Relaxed structures from a DFT study of the Σ3 (22-1)/(001)[1-10] asymmetric tilt grain boundary in L12 Al3Sc

They can include metastable forms and reference structures, such as a clean host or a free molecule. Learned potentials proposed many of the starting structures, and made any amorphous part.

One form of the boundary (57 Al and 19 Sc atoms), relaxed in r2SCAN:
76
Lattice="5.7793 0 0 -2.8897 8.669 -0.0063 0 4.9055 26.4142" pbc="T T T"
Al 0 0 0
Al 2.89 0 0
Al -1.445 6.287 0.66
Sc 1.445 6.266 0.663
Al 0 3.843 1.358
Al 2.89 3.843 1.358
Al 1.445 1.448 2.099
Sc 4.335 1.456 2.099
Al 0.001 7.723 2.712
Al 2.889 7.723 2.712
Sc -1.445 5.271 3.327
Al 1.445 5.265 3.368
Al -0.006 2.921 4.173
Al 2.895 2.921 4.173
Sc -1.445 9.197 4.898
Al 1.445 9.213 4.945
Al 0.025 6.696 5.242
Al 2.864 6.696 5.242
Al 4.335 4.48 6.138
Sc 1.445 4.464 6.239
Al -0.076 2.202 6.933
Al 2.965 2.202 6.933
Al 0.024 8.215 7.254
Al 2.866 8.215 7.254
Sc 4.335 3.853 8.988
Al 1.445 3.872 9.141
Sc -1.445 9.69 9.146
Al 1.445 9.657 9.141
Sc 1.445 6.717 9.152
Al -1.445 6.768 9.155
Al -0.014 2.454 11.142
Al 2.903 2.454 11.142
Al -0.01 5.307 11.139
Al 2.899 5.307 11.139
Al -0.004 8.21 11.173
Al 2.894 8.21 11.173
Al 1.445 3.892 13.204
Sc 4.335 3.885 13.213
Sc 1.445 6.778 13.209
Al 4.335 6.778 13.209
Sc -1.445 9.67 13.205
Al 1.445 9.663 13.214
Al -0.004 5.346 15.245
Al 2.894 5.346 15.245
Al -0.01 8.249 15.279
Al 2.899 8.249 15.279
Al -0.014 11.101 15.276
Al 2.903 11.101 15.276
Al 1.445 3.898 17.277
Sc 4.335 3.865 17.271
Sc 1.445 6.838 17.265
Al 4.335 6.787 17.262
Al 1.445 9.683 17.277
Sc -1.445 9.702 17.43
Al 0.024 5.34 19.164
Al 2.866 5.34 19.164
Al -0.076 11.353 19.484
Al 2.965 11.353 19.484
Sc 1.445 9.091 20.178
Al -1.445 9.075 20.279
Al 0.025 6.859 21.176
Al 2.864 6.859 21.176
Al 1.445 4.342 21.473
Sc 4.335 4.359 21.52
Al -0.006 10.634 22.245
Al 2.895 10.634 22.245
Al 1.445 8.291 23.05
Sc 4.335 8.285 23.09
Al 0.001 5.833 23.706
Al 2.889 5.833 23.706
Sc -1.445 12.1 24.319
Al 1.445 12.107 24.319
Al 0 9.713 25.059
Al 2.89 9.713 25.059
Sc 1.445 7.289 25.755
Al 4.335 7.268 25.757

One form of the boundary (120 Al and 40 Sc atoms), relaxed in r2SCAN:
160
Lattice="11.5587 0 -0.0003 -2.8897 8.669 0.0021 -3.1503 -3.5176 28.0245" pbc="T T T"
Al -1.445 4.335 0
Al 4.335 4.335 0
Al 7.227 4.342 0.026
Sc -0.008 1.935 0.677
Al 2.889 1.93 0.662
Sc 5.783 1.95 0.71
Al 8.668 1.934 0.704
Al -1.456 8.181 1.347
Al 1.458 8.18 1.335
Al 4.327 8.182 1.368
Al 7.224 8.179 1.37
Sc 0.006 5.777 2.014
Al 2.898 5.756 2.053
Sc 5.773 5.771 2.067
Al 8.665 5.755 2.093
Al 1.454 3.379 2.72
Al -1.434 3.398 2.802
Al 4.341 3.389 2.786
Al 7.23 3.406 2.828
Sc 2.904 0.934 3.339
Al 0.004 0.985 3.367
Al 5.786 0.99 3.379
Sc 8.681 0.964 3.412
Al -1.458 7.192 4.048
Al 1.452 7.206 4.026
Al 4.323 7.209 4.074
Al 7.216 7.201 4.076
Al 0.04 4.811 4.783
Sc 2.894 4.871 4.927
Al 5.773 4.811 5.003
Sc 8.669 4.893 5.053
Al 1.495 2.336 5.325
Al 4.339 2.408 5.467
Al 7.196 2.41 5.481
Al -1.361 2.467 5.53
Al 2.858 -0.115 6.011
Sc -0.03 -0.045 5.998
Sc 5.731 -0.035 5.984
Al 8.631 -0.101 6.066
Sc 0.988 4.024 7.474
Al -1.488 6.721 7.636
Al 4.063 4.057 7.699
Al 7.03 4.053 7.707
Al 4.236 6.792 7.671
Al 7.164 6.774 7.668
Al -1.855 4.003 7.843
Al 1.363 6.91 7.768
Al -1.534 1.231 8.008
Al 1.424 1.181 7.997
Al 4.222 1.24 7.975
Al 7.166 1.245 7.981
Al 2.721 5.452 9.764
Sc -0.099 -0.374 9.885
Al 2.789 -0.313 9.908
Sc 5.688 -0.304 9.9
Al 8.562 -0.332 9.907
Al -0.118 2.612 9.925
Al 5.649 2.621 9.902
Al -3.057 5.44 9.881
Sc -0.166 5.502 9.904
Sc 5.629 5.491 9.859
Sc 2.763 2.596 9.984
Sc 8.518 2.568 10.03
Al 4.196 4.05 11.946
Al 1.331 6.91 11.943
Al 4.205 6.909 11.939
Al 7.097 6.907 11.948
Al -1.566 1.108 11.976
Al 1.312 1.126 11.966
Al 4.206 1.121 11.97
Al 7.09 1.121 11.985
Al -1.575 4.03 11.968
Al 1.312 4.048 11.956
Al 7.075 4.043 11.957
Al -1.574 6.917 11.961
Sc -0.125 -0.309 14.019
Al 2.762 -0.313 14.008
Sc 5.648 -0.318 14.016
Al 8.542 -0.319 14.009
Sc -3.02 2.579 14.013
Al -0.126 2.581 14.013
Sc 2.759 2.579 14.013
Al 5.644 2.577 14.013
Al -3.024 5.477 14.016
Sc -0.13 5.476 14.01
Al 2.756 5.471 14.017
Sc 5.643 5.467 14.006
Al -1.572 4.037 16.041
Al 7.084 4.05 16.049
Al 1.313 -1.752 16.086
Al 4.187 -1.752 16.082
Al 7.092 -1.759 16.064
Al -1.579 -1.75 16.077
Al -1.557 1.115 16.068
Al 1.322 1.108 16.079
Al 4.206 1.11 16.069
Al 7.093 1.128 16.057
Al 1.312 4.037 16.055
Al 4.206 4.032 16.06
Sc -3 2.59 17.996
Sc 2.755 2.562 18.041
Sc 5.684 -0.344 18.122
Al 8.575 -0.283 18.144
Al -0.131 2.537 18.123
Al 5.636 2.545 18.1
Al -3.044 5.49 18.119
Sc -0.17 5.462 18.125
Al 2.729 5.471 18.118
Sc 5.617 5.532 18.14
Sc -0.111 -0.333 18.167
Al 2.797 -0.294 18.261
Al -1.648 3.913 20.045
Al 7.052 3.927 20.018
Al 4.094 3.977 20.028
Al 1.296 3.918 20.05
Al 7.373 1.155 20.183
Al 4.155 -1.752 20.258
Al -1.512 1.105 20.318
Al 1.455 1.1 20.326
Al -1.646 -1.616 20.357
Al 1.282 -1.635 20.354
Al 7.006 -1.563 20.389
Sc 4.53 1.134 20.551
Sc -0.213 5.193 22.041
Sc 5.548 5.203 22.027
Al -3.113 5.258 21.959
Al 2.66 5.273 22.015
Al -1.678 2.748 22.544
Al 6.879 2.691 22.496
Al 1.179 2.75 22.558
Al 4.023 2.822 22.7
Sc -3.15 0.265 22.972
Al -0.255 0.347 23.022
Sc 2.624 0.287 23.098
Al 5.478 0.347 23.242
Al -1.698 -2.043 23.949
Al 1.195 -2.052 23.952
Al 4.066 -2.048 23.999
Al 6.976 -2.034 23.977
Sc -3.163 4.193 24.613
Al -0.268 4.168 24.646
Sc 2.614 4.224 24.686
Al 5.514 4.173 24.658
Al -1.712 1.752 25.198
Al 1.177 1.769 25.24
Al 6.952 1.76 25.224
Al 4.064 1.779 25.306
Al -3.147 -0.597 25.933
Sc -0.255 -0.613 25.958
Al 2.62 -0.598 25.972
Sc 5.512 -0.619 26.012
Al -1.706 -3.021 26.655
Al 1.191 -3.024 26.657
Al 4.06 -3.022 26.691
Al 6.974 -3.023 26.679
Al -3.15 3.223 27.321
Sc -0.265 3.208 27.315
Sc 5.526 3.223 27.348
Al 2.629 3.227 27.364
Al -1.709 0.816 27.999

One form of the boundary (138 Al and 46 Sc atoms), relaxed in r2SCAN:
184
Lattice="11.5587 0 -0.0004 2.8897 8.669 0.0002 2.8794 2.0973 32.1812" pbc="T T T"
Al 0 0 0
Al 2.889 0.001 0.002
Al 5.779 0 0
Al 8.668 0 -0.003
Al 4.335 6.26 0.686
Sc 7.224 6.271 0.689
Al 10.114 6.259 0.681
Sc 13.005 6.274 0.704
Al 2.883 3.847 1.358
Al 5.789 3.847 1.362
Al 8.66 3.849 1.359
Al 11.565 3.85 1.354
Sc 4.337 1.44 2.042
Sc 10.113 1.445 2.029
Al 1.447 1.429 2.056
Al 7.223 1.431 2.066
Al 2.891 7.721 2.77
Al 5.777 7.719 2.767
Al 8.674 7.718 2.768
Al 11.557 7.719 2.775
Sc 4.332 5.287 3.385
Al 7.225 5.312 3.388
Sc 10.118 5.28 3.386
Al 13.004 5.313 3.397
Al 2.891 2.876 4.066
Al 5.786 2.881 4.067
Al 8.657 2.881 4.061
Al 11.563 2.878 4.059
Al 10.112 0.498 4.746
Al 4.337 0.485 4.808
Sc 1.449 0.549 4.934
Sc 7.219 0.545 4.941
Al 5.763 6.736 5.436
Al 8.692 6.728 5.433
Al 11.583 6.749 5.471
Al 2.871 6.751 5.468
Sc 13.006 4.241 6.035
Sc 7.219 4.288 6.047
Al 4.324 4.195 6.106
Al 10.122 4.181 6.095
Al 13.027 8.362 7.306
Al 2.881 2.108 7.52
Al 5.793 2.111 7.525
Al 8.627 2.171 7.543
Al 11.596 2.171 7.548
Sc 7.241 8.1 7.467
Al 4.279 8.145 7.583
Al 10.21 8.131 7.588
Al 5.716 5.607 8.002
Al 8.728 5.584 8
Al 11.544 5.64 7.992
Al 2.899 5.666 7.992
Sc 7.215 3.871 9.825
Sc 13.006 3.904 9.807
Al 1.457 1.04 9.906
Al 7.194 1.019 9.899
Sc 10.103 1.043 9.853
Al 10.11 3.917 9.866
Al 4.332 3.959 9.889
Sc 4.326 1.118 9.977
Al 12.996 6.847 10.014
Sc 4.357 6.846 10.089
Al 7.221 6.85 10.103
Sc 10.082 6.824 10.086
Al 8.664 2.497 11.941
Al 11.553 2.501 11.94
Al 2.875 2.523 11.97
Al 5.782 2.519 11.97
Al 2.879 5.348 11.994
Al 5.782 5.348 12.006
Al 8.657 5.335 12.001
Al 11.559 5.335 11.99
Al 5.776 8.308 12.023
Al 8.662 8.304 12.019
Al 11.56 8.295 11.98
Al 14.433 8.301 11.982
Sc 10.107 1.047 14.033
Al 1.436 1.061 14.039
Sc 4.33 1.06 14.043
Al 7.222 1.057 14.042
Al 4.329 3.942 14.048
Sc 7.221 3.934 14.049
Al 10.108 3.929 14.032
Sc 12.996 3.934 14.048
Sc 4.324 6.835 14.038
Al 7.219 6.825 14.047
Sc 10.114 6.826 14.034
Al 12.998 6.819 14.028
Al 2.884 2.495 16.096
Al 5.775 2.496 16.097
Al 8.663 2.494 16.089
Al 11.552 2.493 16.088
Al 2.884 5.384 16.091
Al 5.773 5.386 16.092
Al 8.663 5.384 16.091
Al 11.553 5.381 16.089
Al 5.775 8.274 16.093
Al 8.663 8.273 16.092
Al 11.552 8.271 16.085
Al 14.443 8.272 16.086
Sc 7.213 3.941 18.147
Al 10.108 3.942 18.135
Sc 13.003 3.932 18.143
Sc 4.33 6.833 18.134
Al 7.218 6.838 18.149
Sc 10.106 6.833 18.132
Al 12.998 6.825 18.133
Sc 7.22 9.72 18.148
Al 10.105 9.71 18.139
Sc 12.997 9.707 18.138
Al 15.891 9.706 18.142
Al 4.329 3.948 18.153
Al 2.893 2.466 20.199
Al 5.767 2.473 20.202
Al 8.665 2.464 20.162
Al 11.55 2.459 20.158
Al 5.768 5.432 20.191
Al 8.669 5.432 20.18
Al 11.545 5.419 20.175
Al 14.447 5.419 20.187
Al 11.545 8.248 20.211
Al 14.451 8.244 20.211
Al 5.774 8.266 20.241
Al 8.662 8.27 20.24
Sc 7.244 3.943 22.095
Al 10.106 3.918 22.078
Sc 12.97 3.921 22.093
Al 4.33 3.921 22.167
Sc 13 9.649 22.204
Al 12.995 6.808 22.292
Al 7.217 6.85 22.316
Sc 7.223 9.724 22.328
Al 10.133 9.748 22.282
Al 15.869 9.728 22.276
Sc 4.32 6.863 22.374
Sc 10.111 6.896 22.356
Al 5.782 5.127 24.189
Al 14.428 5.101 24.189
Al 8.598 5.183 24.181
Al 11.61 5.16 24.179
Al 7.117 2.637 24.594
Al 13.047 2.623 24.598
Al 5.731 8.597 24.633
Al 8.7 8.596 24.638
Sc 10.085 2.667 24.714
Al 11.533 8.656 24.656
Al 14.446 8.66 24.661
Al 4.3 2.405 24.875
Sc 4.32 6.527 26.146
Sc 10.107 6.479 26.135
Al 7.204 6.586 26.086
Al 13.002 6.572 26.076
Al 5.744 4.018 26.71
Al 8.635 4.039 26.748
Al 11.564 4.031 26.745
Al 14.455 4.017 26.713
Sc 10.108 10.222 27.24
Sc 15.877 10.218 27.248
Al 7.214 10.27 27.435
Al 12.99 10.282 27.373
Al 5.764 7.889 28.122
Al 8.669 7.886 28.12
Al 11.54 7.887 28.114
Al 14.436 7.891 28.115
Al 4.323 5.455 28.784
Sc 7.209 5.487 28.795
Al 10.102 5.455 28.793
Sc 12.995 5.481 28.796
Al 5.769 3.048 29.406
Al 8.653 3.05 29.413
Al 11.55 3.048 29.414
Al 14.436 3.046 29.411
Al 10.104 9.337 30.115
Sc 12.99 9.327 30.139
Al 15.88 9.339 30.125
Sc 7.213 9.322 30.153
Al 5.762 6.917 30.827
Al 8.666 6.918 30.822
Al 11.538 6.92 30.819
Al 14.443 6.92 30.823
Sc 4.322 4.493 31.477
Al 7.213 4.508 31.5
Sc 10.103 4.496 31.492
Al 12.992 4.508 31.495

One form of the boundary (69 Al and 23 Sc atoms), relaxed in r2SCAN:
92
Lattice="5.7793 0 -0.0002 -2.8897 8.669 0.0026 -1.8862 2.0543 31.9596" pbc="T T T"
Al 0 0 0
Sc 2.89 0 0
Al -1.445 6.263 0.69
Al 1.45 6.266 0.678
Al 0.001 3.842 1.356
Sc 2.893 3.846 1.37
Al 4.339 1.438 2.045
Al 1.45 1.437 2.051
Al -0.002 7.737 2.739
Sc 2.885 7.726 2.757
Al -1.465 5.282 3.402
Al 1.433 5.288 3.379
Sc 0.018 2.834 4.109
Al 2.922 2.839 4.117
Al 1.444 0.507 4.862
Al 4.362 0.465 4.948
Sc -0.066 6.753 5.376
Al 2.838 6.759 5.469
Al 1.574 4.353 5.984
Al -1.275 4.287 6.078
Sc 2.991 2.067 6.982
Al 0.195 2.36 7.478
Al -1.888 8.255 7.596
Al 0.934 8.133 7.722
Al 3.263 5.525 7.901
Al 0.38 5.563 7.963
Al 1.861 3.875 9.622
Al 4.815 1.033 9.701
Sc 1.95 1.036 9.829
Sc -1.037 3.897 9.795
Al -0.913 6.835 9.935
Sc 2.013 6.824 9.986
Al 0.494 2.498 11.834
Al 3.383 2.477 11.854
Al 0.499 5.333 11.887
Al 3.39 5.33 11.899
Al -2.372 8.288 11.907
Al 0.516 8.28 11.897
Sc 1.946 1.041 13.927
Al 4.835 1.037 13.924
Sc -0.944 3.913 13.933
Al 1.945 3.918 13.926
Al -0.941 6.808 13.92
Sc 1.951 6.81 13.929
Al 0.502 2.48 15.982
Al 3.388 2.477 15.981
Al -2.389 5.366 15.979
Al 0.501 5.366 15.979
Al -2.386 8.256 15.977
Al 0.5 8.252 15.976
Sc -0.949 3.923 18.03
Al 1.943 3.924 18.039
Al -0.942 6.814 18.033
Sc 1.947 6.819 18.026
Al -3.832 9.695 18.035
Sc -0.944 9.692 18.032
Al 3.374 2.445 20.052
Al 0.486 2.453 20.062
Al -2.388 5.402 20.06
Al 0.503 5.4 20.072
Al 0.508 8.235 20.125
Al -2.381 8.256 20.105
Sc -1.011 3.908 21.973
Al 1.915 3.898 22.024
Sc -0.948 9.697 22.13
Sc 2.039 6.835 22.164
Al -0.859 6.858 22.337
Al -3.813 9.7 22.258
Al 0.622 5.17 23.996
Al -2.261 5.207 24.058
Al 0.068 2.6 24.237
Al 2.89 2.477 24.363
Al 0.807 8.373 24.481
Sc -1.989 8.665 24.976
Al 2.277 6.446 25.881
Al -0.572 6.38 25.975
Al -1.836 3.973 26.49
Sc 1.068 3.98 26.583
Al -3.36 10.267 27.011
Al -0.442 10.226 27.097
Al -1.92 7.893 27.842
Sc 0.984 7.898 27.85
Al -0.431 5.444 28.58
Al 2.467 5.451 28.557
Sc -1.883 3.007 29.202
Al 1.004 2.995 29.219
Al -3.337 9.295 29.914
Al -0.448 9.296 29.907
Sc -1.89 6.886 30.589
Al 1.001 6.891 30.603
Al -0.448 4.467 31.281
Al 2.447 4.47 31.269

One form of the boundary (66 Al and 22 Sc atoms), relaxed in r2SCAN:
88
Lattice="5.7793 0 -0.0007 -2.8897 8.669 -0.0008 -1.0091 1.1133 30.5996" pbc="T T T"
Al 0 0 0
Al 2.89 0 0
Sc -1.446 6.255 0.682
Al 1.444 6.251 0.676
Al 0 3.85 1.367
Al 2.887 3.849 1.367
Sc 1.45 1.468 2.078
Al 4.337 1.475 2.054
Al 0.01 7.694 2.699
Al 2.906 7.689 2.716
Al -1.476 5.248 3.437
Sc 1.429 5.243 3.433
Al 0.004 2.916 4.184
Al 2.864 2.875 4.263
Sc 4.401 0.494 4.693
Al 1.494 0.5 4.786
Al -0.133 6.763 5.302
Al 2.723 6.699 5.394
Sc -1.551 4.476 6.305
Al 1.242 4.785 6.801
Al 0.449 2.004 6.918
Al 3.405 1.872 7.045
Al -1.822 7.938 7.219
Al 1.062 7.971 7.282
Al -0.419 6.289 8.944
Al 2.405 3.446 9.018
Sc -0.51 3.45 9.15
Sc 2.479 6.312 9.116
Sc 2.315 0.568 9.306
Al 5.241 0.58 9.251
Al 0.922 2.031 11.226
Al 3.813 2.024 11.215
Al 0.947 4.91 11.154
Al 3.836 4.89 11.174
Al -1.95 7.744 11.221
Al 0.941 7.747 11.206
Al 5.27 0.552 13.24
Sc -0.504 3.453 13.243
Al 2.386 3.451 13.241
Al -0.507 6.331 13.249
Sc 2.378 0.555 13.251
Sc 2.383 6.326 13.255
Al 0.936 1.999 15.299
Al 3.833 1.997 15.295
Al 0.938 4.889 15.3
Al 3.828 4.889 15.299
Al -1.956 7.781 15.304
Al 0.941 7.78 15.3
Sc -0.506 3.452 17.345
Sc -0.501 9.224 17.348
Al 2.384 3.447 17.351
Al -0.509 6.328 17.358
Sc 2.381 6.325 17.357
Al -3.393 9.226 17.359
Al 0.936 2.031 19.393
Al 3.827 2.034 19.378
Al -1.959 4.888 19.425
Al 0.93 4.868 19.445
Al 0.954 7.747 19.373
Al -1.937 7.754 19.385
Al -3.364 9.199 21.349
Sc -0.439 9.21 21.294
Sc 2.386 6.329 21.45
Sc -0.603 3.467 21.484
Al -0.528 6.332 21.581
Al 2.296 3.489 21.656
Al 0.814 1.808 23.318
Al 3.699 1.84 23.381
Al -1.528 7.907 23.555
Al 1.428 7.775 23.682
Al 0.634 4.993 23.798
Sc 3.428 5.302 24.295
Al -0.846 3.079 25.205
Al 2.009 3.016 25.297
Al 0.382 9.278 25.813
Sc -2.524 9.284 25.906
Al -0.987 6.903 26.337
Al 1.873 6.863 26.415
Sc 0.448 4.536 27.166
Al 3.352 4.53 27.163
Al -1.029 2.089 27.884
Al 1.866 2.084 27.901
Al -2.461 8.303 28.545
Sc 0.427 8.311 28.521
Al -1.01 5.929 29.233
Al 1.877 5.929 29.233
Al 0.433 3.528 29.923
Sc 3.322 3.523 29.918

One form of the boundary (126 Al and 42 Sc atoms), relaxed in r2SCAN:
168
Lattice="11.5587 0 -0.0023 2.8897 8.669 0.0007 -2.9059 0.1944 29.2942" pbc="T T T"
Sc 1.445 4.335 0
Al 4.329 4.338 0
Sc 7.224 4.335 0
Al 10.113 4.335 -0.001
Al 2.888 1.925 0.694
Al 5.782 1.927 0.698
Al 8.669 1.929 0.695
Al 11.562 1.925 0.696
Al 4.335 8.194 1.363
Sc 7.225 8.197 1.366
Al 10.115 8.207 1.366
Sc 13.004 8.2 1.376
Al 2.89 5.768 2.028
Al 5.79 5.767 2.028
Al 8.662 5.772 2.027
Al 11.564 5.769 2.031
Sc 4.338 3.359 2.729
Sc 10.116 3.367 2.729
Al 1.443 3.338 2.77
Al 7.227 3.341 2.757
Al -0.001 0.981 3.477
Al 2.896 0.975 3.467
Al 5.776 0.988 3.476
Al 8.67 0.993 3.47
Sc 4.339 7.194 4.049
Al 7.227 7.237 4.034
Sc 10.116 7.225 4.034
Al 13.002 7.223 4.038
Al 2.898 4.762 4.736
Al 5.79 4.781 4.726
Al 8.671 4.795 4.717
Al 11.537 4.751 4.814
Sc 1.464 2.413 5.653
Al 4.349 2.4 5.678
Al 10.146 2.39 5.698
Sc 7.231 2.477 5.69
Al 2.879 8.613 6.106
Al 5.817 8.641 6.138
Al 8.648 8.657 6.13
Al 11.591 8.669 6.131
Sc 1.466 6.219 6.621
Sc 7.22 6.2 6.638
Al 4.354 6.129 6.694
Al 10.089 6.236 6.666
Sc 11.482 4.143 8.049
Al 8.691 1.65 8.337
Al 5.775 4.343 8.301
Al 2.897 4.356 8.29
Al 0.056 1.407 8.432
Al 2.82 1.628 8.353
Al 5.839 1.615 8.351
Al 8.585 4.401 8.383
Al 2.927 7.405 8.647
Al 11.528 7.412 8.629
Al 5.758 7.471 8.629
Al 8.674 7.475 8.642
Al 1.412 2.974 10.448
Sc 4.324 3.008 10.498
Al 7.194 3.007 10.479
Sc 10.074 2.971 10.531
Sc 1.44 5.845 10.517
Al 10.108 5.844 10.47
Al 4.328 5.863 10.533
Sc 7.2 5.892 10.534
Al 4.328 0.149 10.57
Sc 7.227 0.142 10.622
Al 10.11 0.098 10.572
Sc 1.449 0.096 10.661
Al -0.008 1.562 12.595
Al 2.885 1.567 12.594
Al 5.767 1.573 12.59
Al 8.657 1.564 12.603
Al 2.873 4.429 12.575
Al 5.768 4.435 12.58
Al 8.658 4.447 12.575
Al 11.542 4.435 12.574
Al 2.875 7.3 12.614
Al 5.771 7.307 12.623
Al 8.662 7.316 12.602
Al 11.545 7.3 12.597
Al 4.323 0.099 14.647
Sc 7.215 0.096 14.643
Al 10.103 0.099 14.644
Sc 4.32 2.994 14.641
Al 7.213 2.993 14.644
Sc 10.105 2.995 14.639
Al 4.324 5.874 14.649
Al 10.106 5.871 14.64
Sc 1.432 0.102 14.65
Al 1.431 2.996 14.654
Sc 1.431 5.873 14.654
Sc 7.217 5.874 14.653
Al -0.008 1.567 16.697
Al 2.875 1.552 16.692
Al 5.766 1.56 16.67
Al 8.661 1.567 16.68
Al -0.006 4.432 16.72
Al 2.879 4.421 16.719
Al 5.768 4.433 16.714
Al 8.664 4.439 16.718
Al 2.88 7.303 16.69
Al 5.77 7.294 16.703
Al 8.651 7.3 16.7
Al 11.544 7.306 16.699
Sc 10.088 8.772 18.633
Sc 4.31 8.726 18.672
Al 7.208 8.719 18.723
Al 1.427 8.77 18.721
Al 1.429 3.024 18.824
Sc 4.337 2.976 18.759
Al 7.209 3.005 18.76
Sc 10.096 3.023 18.776
Sc 1.462 5.896 18.763
Al 4.343 5.861 18.814
Sc 7.213 5.859 18.795
Al 10.125 5.893 18.846
Al 8.61 1.463 20.647
Al 2.863 1.393 20.652
Al 5.778 1.397 20.665
Al 0.008 1.455 20.664
Al 2.951 4.467 20.911
Al 8.716 7.239 20.94
Al 5.698 7.252 20.942
Al 11.481 7.46 20.862
Al 5.762 4.525 20.993
Al 8.64 4.512 21.003
Al 2.845 7.218 20.956
Sc 0.054 4.725 21.245
Al 1.448 2.632 22.627
Al 7.182 2.738 22.6
Sc 10.071 2.649 22.673
Sc 4.316 2.668 22.656
Al -0.055 0.199 23.163
Al 2.888 0.211 23.164
Al 5.72 0.227 23.156
Al 8.657 0.255 23.187
Sc 4.306 6.391 23.604
Al 1.391 6.478 23.596
Al 7.188 6.468 23.616
Sc 10.072 6.455 23.64
Al 0 4.117 24.479
Al 2.865 4.073 24.577
Al 5.747 4.086 24.568
Al 8.639 4.105 24.558
Sc 7.198 1.674 25.244
Al -1.466 1.645 25.255
Sc 1.421 1.643 25.26
Al 4.309 1.631 25.26
Al 2.866 7.875 25.823
Al 5.761 7.88 25.818
Al 8.641 7.893 25.826
Al 11.538 7.887 25.817
Al 4.309 5.527 26.536
Al 10.094 5.53 26.524
Sc 1.421 5.501 26.564
Sc 7.199 5.508 26.564
Al -0.027 3.099 27.263
Al 2.874 3.096 27.266
Al 5.746 3.101 27.265
Al 8.647 3.1 27.266
Sc -1.467 0.668 27.917
Al 1.422 0.661 27.928
Sc 4.311 0.671 27.927
Al 7.202 0.673 27.93
Al -0.025 6.943 28.597
Al 2.868 6.939 28.598
Al 5.755 6.941 28.596
Al 8.648 6.942 28.6
